Relaxed surfaces of Na2EuInSb2 (Pmc21)

Miller indices refer to the conventional cell with roughly a = 4.8 Å, b = 9.3 Å, c = 8.2 Å. A slab's termination, or an adsorbate's site, needn't be the most stable one. Unless it was free, the lattice is the bulk crystal's, which may come from another functional.

A (102) slab (16 Eu, 16 In, 32 Na and 32 Sb atoms), relaxed in r2SCAN+rVV10 with the first 48 atoms held:
96
Lattice="12.5312 0 0 0 18.1967 0 0 0 26.3151" pbc="T T F"
Sb 11.961 1.29 10.857
Sb 5.696 7.809 10.857
Sb 11.961 10.388 10.857
Sb 5.696 16.907 10.857
Na 2.788 0.76 11.096
Na 9.053 8.338 11.096
Na 2.788 9.859 11.096
Na 9.053 17.436 11.096
Na 6.339 1.635 11.54
Na 0.073 7.464 11.54
Na 6.339 10.733 11.54
Na 0.073 16.562 11.54
In 9.546 2.758 11.619
In 3.28 6.341 11.619
In 9.546 11.856 11.619
In 3.28 15.439 11.619
Eu 0.672 4.03 12.175
Eu 6.937 5.069 12.175
Eu 0.672 13.128 12.175
Eu 6.937 14.167 12.175
Sb 3.951 3.58 12.331
Sb 10.216 5.519 12.331
Sb 3.951 12.678 12.331
Sb 10.216 14.617 12.331
Sb 8.641 1.29 13.984
Sb 2.376 7.809 13.984
Sb 8.641 10.388 13.984
Sb 2.376 16.907 13.984
Na 11.999 0.76 14.223
Na 5.733 8.338 14.223
Na 11.999 9.859 14.223
Na 5.733 17.436 14.223
Na 3.019 1.635 14.667
In 6.226 2.758 14.746
In 12.491 6.341 14.746
Na 9.285 7.464 14.667
Na 3.019 10.733 14.667
In 6.226 11.856 14.746
In 12.491 15.439 14.746
Na 9.285 16.562 14.667
Eu 9.883 4.03 15.303
Eu 3.617 5.069 15.303
Eu 9.883 13.128 15.303
Eu 3.617 14.167 15.303
Sb 0.631 3.58 15.458
Sb 6.896 5.519 15.458
Sb 0.631 12.678 15.458
Sb 6.896 14.617 15.458
Sb 2.908 1.335 8.016
Sb 9.174 7.763 8.016
Sb 2.908 10.434 8.016
Sb 9.174 16.861 8.016
Na 6.498 0.597 8.14
Na 0.233 8.501 8.14
Na 6.498 9.695 8.14
Na 0.233 17.6 8.14
Na 9.958 1.572 8.204
Na 3.693 7.526 8.204
Na 9.958 10.67 8.204
Na 3.693 16.625 8.204
In 0.528 2.884 8.309
In 6.794 6.214 8.309
In 0.528 11.982 8.309
In 6.794 15.313 8.309
Eu 4.272 3.938 9.086
Eu 10.537 5.16 9.086
Eu 4.272 13.036 9.086
Eu 10.537 14.259 9.086
Sb 7.676 3.468 9.367
Sb 1.411 5.63 9.367
Sb 7.676 12.567 9.367
Sb 1.411 14.729 9.367
Sb 5.065 1.345 16.981
Sb 11.331 7.753 16.981
Sb 5.065 10.443 16.981
Sb 11.331 16.852 16.981
Na 8.53 0.863 17.327
Na 2.264 8.235 17.327
Na 8.53 9.962 17.327
Na 2.264 17.333 17.327
Na 11.997 1.589 17.968
Na 5.732 7.51 17.968
Na 11.997 10.687 17.968
Na 5.732 16.608 17.968
In 2.568 2.691 18.088
In 8.834 6.408 18.088
In 2.568 11.789 18.088
In 8.834 15.506 18.088
Eu 6.371 4.012 18.302
Eu 0.105 5.086 18.302
Eu 6.371 13.11 18.302
Eu 0.105 14.185 18.302
Sb 9.671 3.634 18.566
Sb 3.405 5.464 18.566
Sb 9.671 12.733 18.566
Sb 3.405 14.562 18.566
